Relaxed structures: amorphous In71Ge29 oxide

A learned potential made each cell by melting and quenching, and DFT then relaxed it at 0 K.

A cell of the glass, with its volume free (Ge11In26O61), relaxed in r2SCAN+rVV10:
98
Lattice="10.8409 0 0 0 10.8409 0 0 0 10.8409" pbc="T T T"
O 4.084 5.942 0.492
O 0.954 5.162 0.714
O 8.019 8.769 0.694
O 5.245 1.289 0.77
In 8.537 2.38 0.813
In 1.016 0.969 1.087
In 6.139 10.1 1.068
In 2.824 4.26 1.165
O 2.373 8.11 1.214
O 7.994 0.305 1.419
In 10.506 6.486 1.804
O 2.631 10.562 1.809
In 4.326 7.473 1.864
O 0.073 9.861 1.989
O 10.102 1.687 2.123
Ge 5.555 2.412 2.069
O 2.072 2.403 2.25
O 7.147 3.083 2.274
O 4.506 3.822 2.463
O 6.31 6.749 2.532
Ge 1.542 8.996 2.542
O 5.054 9.296 2.587
O 9.827 4.655 2.712
O 0.898 7.396 3.186
In 9.296 10.642 3.162
In 0.257 3.117 3.274
O 1.889 4.594 3.34
O 9.113 6.961 3.418
O 5.352 1.415 3.508
O 7.623 9.291 3.58
In 3.892 10.721 3.565
Ge 7.451 7.46 3.706
In 5.476 5.289 3.857
O 3.878 6.72 3.888
O 2.282 9.419 4.141
In 3.11 3.049 4.189
Ge 9.129 5.149 4.289
O 7.448 5.649 4.645
In 1.78 6.153 4.681
O 7.84 0.639 4.775
O 0.205 1.751 4.826
O 8.772 3.399 4.788
In 6.847 2.489 4.86
O 10.129 9.741 4.896
O 2.951 1.15 5.041
O 5.086 3.575 5.065
O 6.54 7.961 5.233
Ge 6.88 9.905 5.188
O 10.58 5.41 5.369
O 5.081 10.107 5.393
In 1.049 10.748 5.386
In 4.42 7.97 5.597
O 2.745 4.382 5.885
In 9.426 1.809 6.144
O 5.299 5.799 6.157
O 2.579 7.288 6.282
Ge 4.317 4.429 6.723
O 8.759 7.286 6.754
O 7.424 9.872 6.901
O 7.4 2.303 6.954
In 9.491 9.196 6.959
O 2.268 9.963 6.973
In 3.515 0.942 7.056
O 10.412 0.21 7.169
In 6.916 6.61 7.185
In 10.143 5.886 7.386
O 4.555 2.834 7.565
O 0.26 7.886 7.55
Ge 1.928 8.329 7.563
O 1.848 2.015 7.687
O 5.134 7.937 7.674
O 8.157 4.961 7.865
O 9.755 2.771 8.047
Ge 8.068 3.259 8.333
O 3.782 5.234 8.286
In 6.004 9.597 8.519
O 4.53 0.256 8.709
In 2.38 3.69 8.737
In 0.288 1.23 8.843
O 0.597 5.006 8.751
O 2.662 8.083 9.118
O 6.966 7.192 9.33
O 9.116 9.097 9.292
In 4.391 6.859 9.482
In 5.178 2.078 9.588
O 7.12 2.774 9.747
O 6.962 10.707 9.935
O 1.473 0.06 10.115
Ge 8.418 7.651 10.19
O 9.641 0.868 10.342
O 0.879 2.806 10.298
Ge 10.822 4.359 10.308
O 3.61 3.204 10.356
O 9.163 4.019 10.574
O 4.895 8.808 10.606
In 2.937 9.613 10.608
Ge 8.588 10.334 10.583
O 9.716 6.647 10.72

A cell of the glass, with its volume free (Ge11In26O61), relaxed in r2SCAN+rVV10:
98
Lattice="10.8056 0 0 0 10.8056 0 0 0 10.8056" pbc="T T T"
O 9.368 5.865 0.021
O 7.875 10.337 0.079
In 4.646 2.605 0.367
In 2.01 7.959 0.549
O 10.783 8.422 0.565
Ge 8.379 4.374 0.714
O 8.26 8.016 0.692
In 1.246 1.562 0.907
O 9.834 1.17 1.082
Ge 0.525 4.475 1.07
O 7.279 3.002 1.218
O 3.859 7.155 1.186
Ge 9.774 7.153 1.226
O 5.726 9.135 1.258
O 5.548 1.165 1.555
In 5.059 5.467 1.552
O 0.791 6.129 1.566
Ge 7.415 9.357 1.644
O 7.254 5.453 1.679
In 4.16 10.509 1.694
O 1.715 3.426 1.779
O 9.791 4.02 1.836
O 2.537 0.897 2.424
O 4.454 3.551 2.415
Ge 9.487 0.807 2.805
O 1.766 8.365 2.758
O 7.823 10.762 2.754
In 6.277 2.552 3.048
O 9.622 6.976 2.996
O 7.382 8.302 3.148
O 10.227 9.976 3.194
O 0.176 1.606 3.479
O 5.259 6.339 3.488
In 3.764 7.72 3.472
In 2.731 2.924 3.604
In 7.342 6.155 3.649
In 0.758 6.559 3.712
O 3.795 9.796 3.699
In 1.493 10.312 3.659
O 8.424 2.019 3.857
In 10.062 3.278 4.445
O 1.066 4.332 4.409
In 8.948 8.776 4.382
O 6.571 4.183 4.535
O 2.543 6.526 4.647
O 5.533 1.526 4.722
O 9.069 5.043 4.938
In 7.384 0.595 5.136
O 2.433 1.368 5.179
O 3.695 3.913 5.277
In 4.298 10.766 5.52
O 7.639 7.196 5.562
O 10.259 7.446 5.599
Ge 5.323 4.355 5.73
O 6.177 9.786 5.675
O 0.905 10.207 5.774
O 8.918 10.121 5.987
In 2.123 5.071 6.136
O 10.366 2.164 6.24
Ge 9.018 6.235 6.206
O 3.881 8.64 6.232
Ge 1.022 1.132 6.27
O 5.31 5.904 6.628
In 5.906 7.973 6.62
O 1.581 6.982 7.108
In 0.181 8.732 7.141
O 7.147 1.225 7.189
O 5.538 3.503 7.358
O 4.267 0.719 7.58
O 0.412 4.512 7.644
Ge 2.929 7.999 7.569
Ge 5.639 1.8 7.877
O 8.796 5.958 7.866
In 8.061 10.263 7.923
O 1.269 1.4 7.987
O 2.957 4.727 8.114
O 1.951 9.308 8.217
In 10.257 2.74 8.442
O 6.747 8.705 8.463
O 4.176 7.385 8.616
In 4.939 5.292 8.71
O 9.56 8.84 8.666
O 9.257 0.915 9.009
Ge 1.449 5.144 8.971
In 2.674 0.232 9.158
In 8.166 7.218 9.394
O 5.94 1.842 9.594
O 1.53 6.636 9.789
O 8.702 3.467 9.947
O 6.309 6.426 9.918
O 0.753 3.931 10.182
In 5.136 8.159 10.334
In 9.96 10.127 10.433
O 2.961 1.78 10.454
O 1.07 10.718 10.528
In 7.836 1.591 10.592
O 4.526 4.534 10.576
O 3.481 9.532 10.665

A cell of the glass, with its volume free (Ge11In26O61), relaxed in r2SCAN+rVV10:
98
Lattice="10.8118 0 0 0 10.8118 0 0 0 10.8118" pbc="T T T"
O 0.961 10.457 0.057
O 3.73 10.616 0.072
In 8.238 5.813 0.477
O 3.218 2.56 0.606
Ge 5.514 8.155 0.732
In 7.803 2.666 0.751
O 9.121 8.401 0.803
In 10.57 0.962 1.207
O 6.565 9.576 1.216
In 5.236 0.523 1.327
O 4.934 4.374 1.291
O 6.51 6.87 1.4
O 3.893 8.201 1.419
O 2.132 5.648 1.46
In 2.4 9.886 1.562
Ge 10.492 7.579 1.725
O 9.939 5.936 1.937
O 7.742 4.46 1.989
O 9.492 2.504 2.074
Ge 8.113 9.178 2.207
O 6.703 1.636 2.251
In 3.06 3.931 2.352
O 1.142 8.339 2.435
O 9.117 10.65 2.522
O 1.085 0.375 2.769
In 5.999 5.325 2.865
O 3.945 10.673 2.949
In 2.893 7.122 2.989
In 9.715 4.312 3.217
O 9.403 8.157 3.212
O 1.266 3.763 3.396
O 3.989 5.415 3.603
In 8.186 1.461 3.693
O 7.16 9.173 3.751
O 3.797 2.474 3.856
O 4.572 7.901 4.176
In 10.446 9.802 4.171
In 2.36 0.988 4.317
O 6.228 3.738 4.514
O 7.229 5.985 4.458
In 5.193 9.786 4.475
O 9.073 3.013 4.742
O 6.317 0.945 4.912
Ge 5.207 2.375 4.901
O 2.013 7.289 4.96
Ge 1.218 4.062 5.142
O 10.629 5.148 5.106
In 8.069 7.778 5.174
O 1.239 10.35 5.282
O 9.103 0.369 5.386
O 3.86 0.232 5.734
O 1.172 2.38 5.709
In 3.864 6.721 5.725
O 9.953 8.447 5.811
Ge 6.689 4.975 5.898
O 2.269 4.946 6.287
In 0.486 6.874 6.261
In 9.949 2.118 6.438
O 6.727 8.948 6.404
O 4.683 2.579 6.58
O 5.047 5.237 6.55
In 7.386 0.009 6.652
O 7.525 6.354 6.881
O 7.458 3.777 6.986
In 1.05 10.015 7.223
Ge 4.037 0.907 7.376
O 4.435 7.821 7.38
In 3.466 4.1 7.71
O 8.291 1.391 7.932
O 10.27 6.303 7.905
O 5.702 0.654 7.969
O 10.278 3.513 7.981
O 0.029 0.761 8.125
In 6.408 7.648 8.132
O 1.221 8.241 8.147
O 2.926 10.466 8.218
O 3.023 2.109 8.32
In 8.687 5.036 8.291
In 6.509 2.613 8.498
O 8.94 9.57 8.611
Ge 9.339 0.405 9.029
In 3.366 8.558 8.972
O 4.89 4.04 9.178
In 10.009 7.874 9.211
O 1.754 4.668 9.46
O 8.02 6.83 9.472
Ge 0.208 3.749 9.566
O 7.6 3.868 9.835
O 5.428 8.43 9.819
O 3.245 6.76 9.874
In 2.261 1.077 9.973
O 9.949 4.877 10.309
O 0.603 2.328 10.482
O 8.909 0.948 10.616
O 5.836 1.97 10.579
Ge 1.853 6.091 10.601
Ge 4.677 3.321 10.76
O 0.51 7.294 10.808
